Relaxed structures from a DFT study of an N vacancy near the interface of Si3N4 on the polar faces of Al0.25Ga0.75N

They can include metastable forms and reference structures, such as a clean host or a free molecule. Learned potentials proposed many of the starting structures, and made any amorphous part.

A periodic cell (Al20Ga55H21N145Si50, charge +3), relaxed in r2SCAN:
291
Lattice="11.4786 0 0 -0.4415 11.4701 0 -0.3003 -0.2072 23.7841" pbc="T T T"
H 7.175 10.325 0.004
N 10.194 1.203 0.397
N 0.045 6.598 0.513
N 5.792 5.072 0.635
N 6.927 1.982 0.738
N 3.229 5.738 0.723
N 3.742 2.703 0.789
N 0.7 3.535 0.825
N 9.103 4.313 0.838
N 8.251 7.356 0.848
N 2.13 8.879 0.802
N 10.539 9.654 0.784
N 4.273 11.099 0.759
N 1.619 0.397 0.944
N 5.22 8.063 0.965
N 7.44 10.434 0.974
Ga 8.682 2.503 1.223
Ga 7.741 5.529 1.245
Al 0.368 1.666 1.331
Ga 5.639 3.201 1.343
Ga 1.775 7.045 1.304
Ga 10.096 7.83 1.3
Al 9.232 10.965 1.265
Ga 6.513 0.289 1.428
Ga 10.832 4.844 1.378
Al 0.809 10.156 1.395
Ga 3.336 0.862 1.476
Ga 2.502 4.046 1.478
Ga 6.993 8.646 1.546
Ga 3.882 9.365 1.506
Al 4.791 6.358 1.656
N 0.336 1.745 3.244
N 8.743 2.477 3.25
N 9.209 10.929 3.189
N 5.619 3.323 3.308
N 10.937 4.837 3.3
N 7.737 5.549 3.26
N 1.756 7.073 3.278
N 10.078 7.822 3.252
N 0.841 10.055 3.298
N 6.496 0.202 3.362
N 3.46 0.957 3.389
N 2.548 4.085 3.376
N 6.926 8.614 3.444
N 3.874 9.33 3.419
N 4.759 6.339 3.464
Ga 1.648 0.43 3.924
Ga 10.068 1.228 3.927
Ga 6.961 2.009 3.928
Ga 9.139 4.287 3.877
Ga 8.298 7.312 3.937
Ga 10.516 9.634 3.904
Ga 3.88 2.757 3.986
Ga 0.756 3.511 3.958
Al 6.066 5.037 3.979
Al 2.995 5.82 4.008
Ga -0.054 6.592 3.953
Al 2.12 8.843 3.977
Ga 7.442 10.438 3.96
Ga 4.322 11.149 4.049
Al 5.2 8.115 4.052
N 1.674 0.45 5.885
N 10.08 1.222 5.878
N 6.957 1.957 5.893
N 3.87 2.753 5.919
N 0.76 3.536 5.904
N 9.224 4.301 5.851
N 6.085 5.035 5.855
N 2.97 5.837 5.885
N -0.036 6.558 5.905
N 8.318 7.347 5.879
N 5.176 8.133 5.912
N 2.146 8.834 5.878
N 10.517 9.644 5.855
N 7.407 10.455 5.908
N 4.347 11.128 5.988
Al 6.531 0.21 6.529
Ga 8.743 2.502 6.487
Ga 5.648 3.254 6.539
Ga 2.542 4.038 6.542
Al 10.958 4.799 6.489
Ga 7.861 5.551 6.486
Ga 4.763 6.319 6.529
Al 1.695 7.095 6.51
Ga 10.095 7.864 6.505
Ga 6.975 8.64 6.499
Al 3.871 9.364 6.532
Ga 0.81 10.133 6.538
Ga 9.197 10.912 6.531
Ga 3.432 0.962 6.564
Ga 0.364 1.73 6.551
N 6.526 0.212 8.432
N 8.748 2.501 8.437
N 10.983 4.79 8.395
N 7.818 5.553 8.424
N 1.716 7.094 8.392
N 6.942 8.622 8.443
N 3.909 9.328 8.42
N 3.412 1.002 8.527
N 0.41 1.699 8.521
N 5.617 3.282 8.495
N 2.601 4.003 8.495
N 4.818 6.314 8.484
N 10.099 7.904 8.452
N 0.838 10.187 8.515
N 9.206 10.911 8.484
Ga 9.193 4.31 9.009
Al 6.102 5.031 9.045
Ga -0.052 6.598 9.019
Ga 8.312 7.359 9.007
Al 5.219 8.092 9.026
Ga 10.08 1.234 9.094
Ga 6.975 1.994 9.078
Al 3.889 2.753 9.109
Ga 0.827 3.515 9.123
Ga 3.013 5.812 9.093
Ga 2.143 8.856 9.114
Ga 7.422 10.406 9.072
Ga 4.301 11.135 9.065
Al 1.708 0.451 9.164
Ga 10.55 9.684 9.173
N 9.197 4.317 10.939
N 6.133 5.003 10.946
N -0.011 6.642 10.949
N 8.353 7.386 10.924
N 5.217 8.089 10.921
N 10.072 1.296 11.044
N 3.901 2.766 11.02
N 7.429 10.413 11.037
N 4.261 11.051 11.013
N 1.686 0.454 11.099
N 7.037 1.979 11.057
N 0.824 3.498 11.135
N 2.975 5.839 11.055
N 2.18 8.801 11.087
N 10.559 9.747 11.207
Ga 10.969 4.867 11.509
Ga 4.797 6.279 11.547
Ga 6.466 0.167 11.579
Al 8.787 2.579 11.553
Ga 5.677 3.23 11.613
Ga 7.869 5.625 11.56
Ga 10.109 7.896 11.602
Ga 6.993 8.602 11.555
Al 3.93 9.268 11.6
Ga 3.475 0.963 11.718
Al 0.35 1.709 11.652
Al 1.674 7.068 11.673
Ga 9.133 11.024 11.729
Ga 2.609 4.056 11.771
Ga 0.942 10.115 11.847
H 0.234 1.544 13.24
H 3.731 1.136 13.3
N 6.105 0.019 13.425
N 8.936 2.95 13.36
N 10.805 5.192 13.448
N 8.086 5.788 13.489
N 5.04 6.121 13.46
N 10.023 7.789 13.511
N 7 8.306 13.459
N 1.427 7.121 13.572
N 4.075 8.689 13.569
N 2.988 4.308 13.703
N 9.03 -0.009 13.787
N 5.594 3.154 13.753
H -0.011 4.512 13.845
N 1.599 9.802 13.823
H 6.578 3.393 13.934
Si 9.155 4.563 13.909
Si 8.412 7.432 14.015
H 4.268 9.63 13.953
Si -0.186 6.808 14.147
Si 5.512 7.646 14.052
Si 4.616 4.671 14.238
H 0.5 2.676 14.296
Si 2.411 8.328 14.328
H 9.336 10.968 14.325
Si 5.639 1.359 14.448
Si 8.857 1.715 14.525
Si 6.973 11.183 14.482
N 0.585 3.404 15.023
N 7.286 1.39 15.134
Si 0.945 10.604 15.109
Si 2.181 3.952 15.18
N 1.569 0.815 15.361
N 10.716 10.647 15.511
N 9.213 4.321 15.577
N 10.117 1.833 15.716
N 8.496 7.888 15.718
N 4.683 0.52 15.788
N 3.389 2.807 15.754
N 5.713 7.685 15.766
N 6.598 10.21 15.812
N -0.338 6.757 15.917
Si 10.618 3.449 15.996
N 4.743 4.892 15.966
N 2.834 8.017 16.038
Si -0.08 0.813 16.088
Si 3.053 1.212 16.13
H 9.059 5.124 16.171
N 1.958 5.243 16.347
Si 7.064 8.621 16.302
Si 9.843 7.586 16.75
Si 4.409 7.954 16.776
N 1.327 10.047 16.764
Si 5.285 10.912 16.808
Si 4.617 3.408 16.863
H 6.506 2.126 17.011
Si 3.479 5.439 17.102
Si 0.471 5.672 17.094
Si -0.333 10.215 17.137
N 4.24 9.603 17.391
N 11.012 4.148 17.489
Si 2.511 9.148 17.483
N 5.744 2.416 17.626
H 6.713 6.321 17.611
N -0.13 0.349 17.824
N 2.575 1.416 17.773
N 10.389 8.898 17.783
N 9.381 6.436 17.914
N 4.105 6.734 18.01
N 7.099 8.816 18.011
N 6.816 0.177 18.075
H 1.891 0.745 18.104
N 3.598 4.058 18.107
H 8.597 1.927 18.274
Si 7.844 6.014 18.488
Si 9.728 3.818 18.677
N 7.996 4.319 18.664
N 0.568 6.45 18.66
Si 7.365 10.411 18.735
N 9.421 2.125 18.843
Si 2.794 2.756 18.798
Si 5.814 1.351 19.095
Si 10.301 0.693 19.191
N 2.066 8.765 19.201
Si 10.444 6.367 19.29
N 8.997 10.654 19.301
Si 10.143 9.286 19.464
Si 6.579 8.162 19.573
Si 4.41 6.366 19.738
N 4.991 -0.112 19.841
N 4.086 2.216 19.823
Si 1.591 7.173 19.878
N 1.61 3.132 20.002
N 10.224 4.797 20.006
N 7.552 6.839 20.049
Si 7.21 4.068 20.18
N 5.501 4.958 20.199
N 9.94 7.765 20.15
N 4.979 7.972 20.162
N 6.674 9.789 20.183
N 2.135 0.339 20.32
N 2.787 5.944 20.319
N 6.435 2.538 20.429
Si 1.711 10.051 20.421
N -0.03 9.9 20.462
Si 3.773 0.708 20.624
Si 4.931 3.42 20.685
Si 4.821 9.749 20.671
Si 1.085 1.606 20.845
N 10.935 1.01 20.857
Si 2.089 4.504 21.026
H -0.397 10.721 20.95
Si 8.726 7.425 21.296
H 0.211 8.228 21.408
Si 9.298 4.477 21.464
N 0.743 7.357 21.466
N 3.13 9.906 21.526
Si 7.275 10.131 21.774
N 8.352 0.32 21.961
N 3.664 3.827 22.058
N 0.831 4.81 22.185
N 9.576 6.081 22.165
N 8.222 8.777 22.155
H 7.543 0.874 22.267
N 4.043 1 22.301
Si 9.779 1.279 22.325
N 10.089 3.069 22.299
N 5.534 10.183 22.273
N 1.442 2.145 22.445
H 4.439 6.311 22.427
Si -0.14 6.242 22.503
Si 4.04 10.852 22.803
Si 3.122 2.27 22.911
Si 0.264 3.339 22.891
Si 4.162 5.131 23.252
H 10.191 9.427 23.544
H 7.906 7.367 23.63
H 1.916 8.696 23.565
H 4.942 7.859 23.728

A periodic cell (Al20Ga55H21N145Si50, charge +4, net moment 1 μB), relaxed in r2SCAN:
291
Lattice="11.4786 0 0 -0.4415 11.4701 0 -0.3003 -0.2072 23.7841" pbc="T T T"
H 7.229 10.314 0.019
N 10.246 1.154 0.483
N 9.105 4.331 0.489
N 0.054 6.581 0.487
N 6.978 1.972 0.723
N 5.897 5.107 0.719
N 3.32 5.706 0.689
N 3.834 2.678 0.825
N 2.165 8.858 0.772
N 10.572 9.644 0.774
N 4.306 11.076 0.778
N 0.795 3.53 0.855
N 8.295 7.361 0.858
N 1.661 0.403 1.048
N 5.253 8.062 0.964
N 7.475 10.422 0.993
Ga 8.714 2.486 1.219
Ga 7.764 5.549 1.249
Ga 1.83 6.998 1.248
Ga 10.893 4.844 1.331
Ga 10.127 7.818 1.308
Al 9.259 10.933 1.312
Ga 6.554 0.28 1.433
Al 0.365 1.725 1.386
Ga 5.71 3.212 1.355
Al 0.832 10.068 1.394
Ga 3.461 0.89 1.492
Ga 2.608 4.042 1.482
Ga 3.917 9.344 1.515
Ga 7.018 8.636 1.557
Al 4.83 6.36 1.66
N 8.795 2.495 3.208
N 10.945 4.82 3.241
N 7.799 5.525 3.231
N 1.787 7.06 3.241
N 9.237 10.917 3.213
N 0.382 1.726 3.26
N 5.665 3.312 3.317
N 10.116 7.821 3.252
N 0.874 10.065 3.276
N 6.529 0.199 3.362
N 3.484 0.948 3.394
N 2.592 4.08 3.381
N 3.903 9.32 3.422
N 4.794 6.335 3.469
N 6.954 8.601 3.451
Ga 10.092 1.222 3.933
Ga 6.999 2.005 3.931
Ga 0.798 3.518 3.949
Ga 9.175 4.283 3.904
Ga -0.022 6.579 3.933
Ga 8.332 7.302 3.937
Ga 10.541 9.627 3.92
Ga 1.69 0.423 3.968
Ga 3.921 2.758 3.999
Al 6.107 5.033 3.971
Al 3.03 5.82 4.008
Al 2.152 8.827 3.969
Ga 7.463 10.424 3.977
Al 5.228 8.104 4.063
Ga 4.358 11.136 4.057
N 6.11 5.033 5.845
N 1.693 0.444 5.899
N 10.098 1.22 5.87
N 6.986 1.951 5.887
N 3.893 2.747 5.921
N 0.776 3.534 5.888
N 9.247 4.294 5.852
N 2.987 5.835 5.88
N -0.018 6.546 5.883
N 8.336 7.339 5.872
N 5.193 8.129 5.916
N 2.158 8.828 5.864
N 10.54 9.639 5.856
N 7.425 10.449 5.913
N 4.366 11.123 5.986
Al 6.551 0.206 6.537
Ga 8.762 2.496 6.5
Ga 5.674 3.252 6.54
Ga 2.561 4.036 6.542
Al 10.977 4.795 6.494
Ga 7.878 5.547 6.493
Ga 4.782 6.312 6.53
Al 1.709 7.088 6.507
Ga 10.112 7.855 6.503
Ga 6.991 8.633 6.507
Al 3.885 9.358 6.535
Ga 9.214 10.908 6.537
Ga 3.455 0.958 6.577
Ga 0.378 1.73 6.557
Ga 0.828 10.123 6.553
N 6.533 0.211 8.433
N 8.756 2.497 8.438
N 10.986 4.788 8.392
N 7.823 5.548 8.422
N 1.717 7.093 8.387
N 10.101 7.902 8.444
N 6.945 8.62 8.442
N 3.909 9.326 8.417
N 3.418 0.998 8.527
N 0.413 1.699 8.518
N 5.627 3.278 8.491
N 2.605 3.999 8.491
N 4.821 6.309 8.481
N 0.841 10.185 8.513
N 9.212 10.911 8.482
Ga 9.195 4.306 9.017
Al 6.105 5.028 9.047
Ga -0.052 6.599 9.021
Ga 8.313 7.355 9.007
Al 5.218 8.09 9.025
Ga 10.084 1.231 9.106
Ga 6.983 1.99 9.088
Al 3.896 2.748 9.104
Ga 0.828 3.513 9.124
Ga 3.013 5.812 9.089
Ga 2.143 8.856 9.121
Ga 7.427 10.404 9.079
Ga 4.308 11.131 9.07
Al 1.71 0.449 9.165
Ga 10.552 9.683 9.177
N 9.186 4.311 10.941
N 6.121 5.002 10.945
N -0.03 6.646 10.943
N 8.334 7.382 10.917
N 5.2 8.087 10.915
N 3.901 2.759 11.012
N 7.426 10.412 11.04
N 4.259 11.051 11.012
N 1.677 0.455 11.09
N 10.067 1.297 11.053
N 7.037 1.978 11.062
N 0.813 3.499 11.135
N 2.957 5.837 11.055
N 2.163 8.807 11.088
N 10.547 9.751 11.197
Ga 10.952 4.873 11.51
Ga 4.783 6.278 11.538
Ga 6.463 0.163 11.59
Al 8.784 2.579 11.575
Ga 5.676 3.227 11.606
Ga 7.857 5.623 11.566
Ga 10.083 7.905 11.597
Ga 6.976 8.601 11.552
Al 3.914 9.271 11.596
Ga 3.465 0.953 11.716
Al 0.346 1.707 11.654
Ga 2.606 4.043 11.729
Al 1.651 7.074 11.672
Ga 9.127 11.023 11.742
Ga 0.919 10.124 11.857
H 0.243 1.54 13.244
H 3.683 1.129 13.293
N 6.109 0.016 13.433
N 8.929 2.955 13.388
N 10.762 5.219 13.435
N 6.954 8.301 13.45
N 8.034 5.777 13.493
N 4.982 6.13 13.456
N 9.962 7.828 13.498
N 1.379 7.14 13.559
N 4.023 8.712 13.552
N 3.018 4.269 13.704
N 9.032 0.003 13.803
N 5.604 3.149 13.755
H -0.04 4.556 13.837
N 1.517 9.844 13.833
H 6.594 3.38 13.918
Si 9.122 4.58 13.924
H 4.229 9.65 13.937
Si 8.363 7.423 14.006
Si 5.457 7.662 14.037
Si -0.249 6.848 14.111
Si 4.66 4.669 14.244
H 0.484 2.696 14.251
Si 2.345 8.372 14.311
H 9.336 10.982 14.35
Si 5.661 1.351 14.455
Si 6.974 11.172 14.493
Si 8.848 1.721 14.556
N 0.566 3.435 14.97
Si 0.872 10.631 15.138
N 7.285 1.382 15.168
Si 2.156 3.958 15.183
N 1.533 0.84 15.424
N 9.206 4.356 15.598
N 10.645 10.704 15.557
N 5.644 7.685 15.75
N 8.428 7.842 15.722
N 4.677 0.542 15.778
N 10.094 1.876 15.78
N 3.358 2.828 15.769
N 6.59 10.19 15.818
N -0.414 6.785 15.874
Si 10.62 3.491 15.974
N 4.778 4.877 15.969
N 2.757 8.099 16.002
Si 3.048 1.216 16.144
Si -0.108 0.851 16.158
H 9.037 5.145 16.207
N 1.983 5.29 16.292
Si 7.007 8.585 16.307
Si 4.327 8.005 16.723
Si 9.753 7.561 16.769
N 1.225 10.061 16.796
Si 5.273 10.906 16.792
Si 4.645 3.397 16.858
H 6.515 2.098 16.982
Si 0.505 5.805 17
Si 3.497 5.448 17.057
Si -0.433 10.226 17.171
N -0.341 4.171 17.436
N 4.202 9.638 17.37
Si 2.47 9.207 17.458
N 5.776 2.412 17.618
H 6.751 5.904 17.724
N 2.66 1.396 17.811
N 10.238 8.925 17.796
N -0.216 0.376 17.901
N 4 6.79 17.934
N 9.326 6.396 17.965
N 7.044 8.74 18.027
N 6.831 0.133 18.079
N 3.604 4.06 18.1
H 2.011 0.704 18.165
H 8.866 2.1 18.407
N 0.53 6.796 18.428
Si 7.852 5.857 18.694
Si 10.154 3.929 18.833
Si 7.333 10.336 18.76
Si 2.836 2.734 18.852
Si 5.844 1.302 19.065
N 8.461 4.328 19.115
N 9.479 2.192 19.233
Si 10.515 6.492 19.218
N 2.098 8.858 19.198
Si 10.336 0.617 19.359
N 8.951 10.633 19.415
Si 10.091 9.267 19.506
Si 4.118 6.399 19.648
Si 6.479 8.073 19.581
Si 1.498 7.318 19.788
N 5.007 -0.137 19.851
N 4.148 2.261 19.887
N 1.497 3.029 19.918
N 10.999 4.95 19.914
N 5.15 5.029 19.905
N 2.46 5.925 20.102
N 7.432 6.76 20.139
N 4.852 7.947 20.138
N 9.853 7.743 20.177
N 6.65 9.696 20.207
N 2.203 0.335 20.348
N 6.549 2.473 20.342
Si 8.063 3.225 20.356
N -0.013 9.866 20.444
Si 1.739 10.065 20.441
Si 1.195 4.671 20.471
Si 3.845 0.732 20.652
Si 5.086 3.494 20.667
Si 4.792 9.703 20.683
Si 1.158 1.561 20.907
N 11.027 0.878 21
H -0.391 10.641 20.997
Si 8.658 7.298 21.315
N 0.646 7.364 21.433
H 0.104 8.228 21.441
N 3.127 9.854 21.575
Si 7.278 10.024 21.793
N 8.43 0.222 22.057
N 9.526 5.912 22.143
N 4.241 3.687 22.231
N 0.828 4.794 22.187
N 8.198 8.659 22.204
N 4.132 0.929 22.328
N 5.547 10.105 22.297
Si 9.898 1.152 22.425
N 10.298 2.912 22.4
H 4.592 6.276 22.396
H 7.664 0.723 22.53
N 1.651 2.15 22.465
Si 9.087 4.199 22.459
Si -0.184 6.184 22.464
Si 4.069 10.795 22.814
Si 3.38 2.317 22.897
Si 0.45 3.308 22.916
Si 4.337 5.088 23.229
H 1.973 8.681 23.536
H 10.18 9.397 23.536
H 7.944 7.423 23.645
H 4.975 7.862 23.727

A periodic cell (Al20Ga55H21N145Si50, net moment 1 μB), relaxed in r2SCAN:
291
Lattice="11.4786 0 0 -0.4415 11.4701 0 -0.3003 -0.2072 23.7841" pbc="T T T"
H 7.165 10.353 0.016
N 10.18 1.177 0.429
N 9.031 4.386 0.488
N 0.033 6.602 0.476
N 6.909 1.996 0.738
N 5.813 5.108 0.716
N 3.244 5.71 0.721
N 3.735 2.667 0.844
N 0.693 3.521 0.819
N 8.234 7.381 0.85
N 2.113 8.871 0.806
N 10.522 9.654 0.798
N 4.268 11.078 0.781
N 1.601 0.38 0.946
N 5.199 8.064 0.979
N 7.424 10.444 0.99
Ga 8.674 2.498 1.177
Al 0.362 1.651 1.332
Ga 5.618 3.21 1.349
Ga 10.826 4.855 1.329
Ga 7.691 5.565 1.252
Ga 1.775 7.017 1.268
Ga 10.089 7.825 1.294
Al 9.216 10.961 1.285
Ga 6.493 0.301 1.43
Al 0.794 10.152 1.4
Ga 3.313 0.849 1.475
Ga 2.502 4.034 1.472
Ga 6.968 8.658 1.55
Ga 3.861 9.357 1.52
Al 4.765 6.361 1.666
N 0.328 1.742 3.248
N 8.739 2.51 3.204
N 7.741 5.541 3.241
N 9.195 10.93 3.206
N 5.608 3.323 3.324
N 10.902 4.83 3.256
N 1.745 7.066 3.268
N 10.066 7.824 3.255
N 0.828 10.045 3.308
N 6.487 0.208 3.37
N 3.448 0.947 3.401
N 2.534 4.082 3.382
N 3.861 9.326 3.435
N 4.746 6.342 3.479
N 6.91 8.614 3.452
Ga 1.638 0.424 3.921
Ga 10.052 1.244 3.912
Ga 6.958 2.02 3.917
Ga 0.739 3.511 3.944
Ga 9.13 4.291 3.893
Ga -0.067 6.585 3.933
Ga 8.29 7.312 3.933
Ga 10.504 9.633 3.911
Ga 3.866 2.751 3.985
Al 6.059 5.037 3.972
Al 2.98 5.816 4.007
Al 2.106 8.832 3.977
Ga 7.429 10.441 3.967
Al 5.186 8.113 4.061
Ga 4.312 11.15 4.053
N 1.664 0.448 5.888
N 10.066 1.225 5.87
N 6.953 1.957 5.891
N 3.862 2.751 5.923
N 0.747 3.537 5.899
N 9.217 4.303 5.859
N 6.081 5.037 5.851
N 2.96 5.836 5.887
N -0.046 6.552 5.896
N 8.306 7.346 5.879
N 5.167 8.134 5.92
N 2.137 8.831 5.881
N 10.506 9.643 5.864
N 7.395 10.455 5.917
N 4.341 11.126 5.995
Al 6.523 0.212 6.535
Ga 0.352 1.73 6.547
Ga 8.734 2.501 6.492
Ga 5.641 3.254 6.537
Ga 2.531 4.035 6.542
Al 10.951 4.799 6.494
Ga 7.851 5.552 6.492
Ga 4.755 6.316 6.53
Al 1.684 7.091 6.508
Ga 10.086 7.86 6.504
Ga 6.966 8.641 6.506
Al 3.861 9.364 6.537
Ga 0.8 10.132 6.542
Ga 9.188 10.915 6.533
Ga 3.422 0.961 6.567
N 6.52 0.215 8.437
N 8.741 2.502 8.44
N 10.975 4.789 8.397
N 7.808 5.552 8.427
N 1.707 7.094 8.389
N 6.934 8.624 8.449
N 3.902 9.329 8.422
N 3.405 1.001 8.529
N 0.401 1.699 8.52
N 5.612 3.283 8.494
N 2.594 4.002 8.494
N 4.812 6.313 8.483
N 10.09 7.904 8.453
N 0.831 10.186 8.515
N 9.197 10.913 8.487
Ga 9.185 4.31 9.02
Ga -0.06 6.599 9.024
Ga 8.303 7.357 9.013
Al 5.21 8.091 9.033
Ga 10.072 1.235 9.103
Ga 6.968 1.998 9.092
Al 3.883 2.753 9.114
Ga 0.822 3.513 9.132
Al 6.094 5.03 9.056
Ga 3.006 5.812 9.098
Ga 2.136 8.856 9.12
Ga 7.414 10.41 9.086
Ga 4.295 11.136 9.077
Al 1.7 0.45 9.165
Ga 10.543 9.687 9.18
N 9.192 4.315 10.945
N 6.125 5.002 10.95
N -0.018 6.643 10.947
N 8.341 7.381 10.923
N 5.21 8.09 10.92
N 10.065 1.297 11.05
N 3.9 2.763 11.012
N 2.964 5.842 11.046
N 7.425 10.416 11.05
N 4.261 11.052 11.02
N 1.677 0.451 11.088
N 7.037 1.983 11.065
N 0.818 3.496 11.136
N 2.178 8.806 11.084
N 10.555 9.752 11.204
Ga 10.966 4.867 11.521
Ga 6.462 0.173 11.607
Al 8.786 2.582 11.575
Ga 5.668 3.228 11.634
Ga 7.86 5.621 11.585
Ga 4.783 6.277 11.564
Ga 10.097 7.901 11.602
Ga 6.985 8.6 11.565
Al 3.927 9.27 11.611
Ga 3.462 0.966 11.725
Al 0.348 1.706 11.653
Al 1.67 7.072 11.679
Ga 2.609 4.058 11.795
Ga 9.13 11.025 11.752
Ga 0.941 10.118 11.865
H 0.236 1.514 13.235
H 3.656 1.113 13.295
N 6.116 0.043 13.449
N 8.959 2.952 13.38
N 10.808 5.205 13.448
N 8.086 5.775 13.502
N 5.028 6.125 13.461
N 10.005 7.82 13.498
N 6.996 8.298 13.457
N 1.41 7.154 13.555
N 4.075 8.701 13.563
N 5.607 3.154 13.742
N 2.989 4.281 13.67
N 9.042 0.004 13.807
N 1.605 9.835 13.815
H 6.585 3.411 13.93
H 0.005 4.542 13.86
Si 9.164 4.571 13.932
Si 8.407 7.422 14.011
H 4.271 9.638 13.954
Si -0.199 6.844 14.114
Si 5.506 7.635 14.051
Si 4.59 4.671 14.223
H 0.497 2.672 14.285
Si 2.404 8.344 14.325
H 9.35 10.979 14.347
Si 5.668 1.379 14.491
Si 6.984 11.199 14.506
Si 8.878 1.728 14.562
N 0.599 3.406 15
Si 2.22 3.913 15.138
Si 0.944 10.622 15.106
N 7.311 1.405 15.172
N 1.581 0.824 15.391
N 10.714 10.666 15.508
N 9.234 4.322 15.6
N 3.427 2.772 15.746
N 8.48 7.864 15.72
N 4.713 0.515 15.808
N 10.143 1.846 15.752
N 5.71 7.683 15.761
N 6.626 10.212 15.829
N -0.361 6.786 15.866
Si 10.656 3.465 16.011
N 4.756 4.869 15.956
N 2.836 8.046 16.022
Si -0.056 0.819 16.123
Si 3.076 1.206 16.16
H 9.077 5.114 16.209
N 1.996 5.259 16.271
Si 7.057 8.61 16.308
Si 9.824 7.577 16.746
N 1.31 10.028 16.746
Si 4.403 7.95 16.769
Si 5.303 10.906 16.825
Si 4.618 3.384 16.865
H 6.527 2.126 17.046
Si 0.533 5.754 17
Si 3.491 5.416 17.075
Si -0.344 10.2 17.127
N 4.262 9.602 17.393
N -0.366 4.206 17.457
Si 2.534 9.178 17.454
N 5.783 2.449 17.667
H 6.813 6.039 17.686
N -0.116 0.316 17.843
N 2.654 1.363 17.811
N 10.325 8.916 17.771
N 9.412 6.425 17.939
N 4.105 6.717 17.984
N 7.081 8.783 18.022
N 6.829 0.168 18.101
N 3.575 4.038 18.093
H 2.047 0.652 18.192
H 8.767 2.14 18.432
N 0.625 6.743 18.438
Si 7.933 5.969 18.636
Si 2.8 2.733 18.818
Si 7.359 10.385 18.756
N 9.651 2.2 18.935
Si 10.077 3.882 18.872
Si 5.852 1.361 19.124
Si 10.36 0.675 19.231
N 8.37 4.403 19.153
Si 10.588 6.494 19.22
N 2.132 8.848 19.189
N 8.987 10.664 19.329
Si 10.129 9.296 19.47
Si 6.518 8.128 19.578
Si 4.311 6.286 19.722
Si 1.623 7.266 19.78
N 5.004 -0.104 19.877
N 4.062 2.258 19.904
N 1.454 3.019 19.876
N 10.972 4.944 19.916
N 2.585 5.865 20.138
N 7.519 6.856 20.09
N 9.924 7.772 20.15
N 5.473 4.955 20.202
N 4.915 7.93 20.161
N 6.654 9.746 20.196
N 2.172 0.323 20.348
N -0.007 9.882 20.438
Si 1.735 10.057 20.433
N 6.465 2.523 20.465
Si 7.302 4.028 20.455
Si 1.18 4.645 20.465
Si 3.8 0.732 20.659
Si 4.795 9.718 20.687
Si 4.944 3.437 20.775
N 10.98 0.915 20.923
Si 1.109 1.562 20.874
H -0.377 10.695 20.946
Si 8.714 7.38 21.292
N 0.714 7.343 21.395
H 0.178 8.212 21.368
N 3.127 9.85 21.56
Si 7.268 10.079 21.787
N 8.368 0.264 21.98
N 9.534 6.009 22.146
H 7.559 0.839 22.244
N 0.788 4.792 22.177
N 8.226 8.735 22.173
N 4.047 0.937 22.343
Si 9.82 1.209 22.339
N 10.121 2.988 22.321
N 4.047 3.686 22.264
N 5.53 10.132 22.295
N 1.531 2.171 22.427
H 4.456 6.285 22.433
Si 8.929 4.343 22.453
Si -0.175 6.21 22.453
Si 4.032 10.808 22.82
Si 3.224 2.294 22.925
Si 0.312 3.314 22.874
Si 4.221 5.085 23.248
H 7.892 7.423 23.634
H 1.907 8.706 23.57
H 10.173 9.43 23.557
H 4.914 7.855 23.741
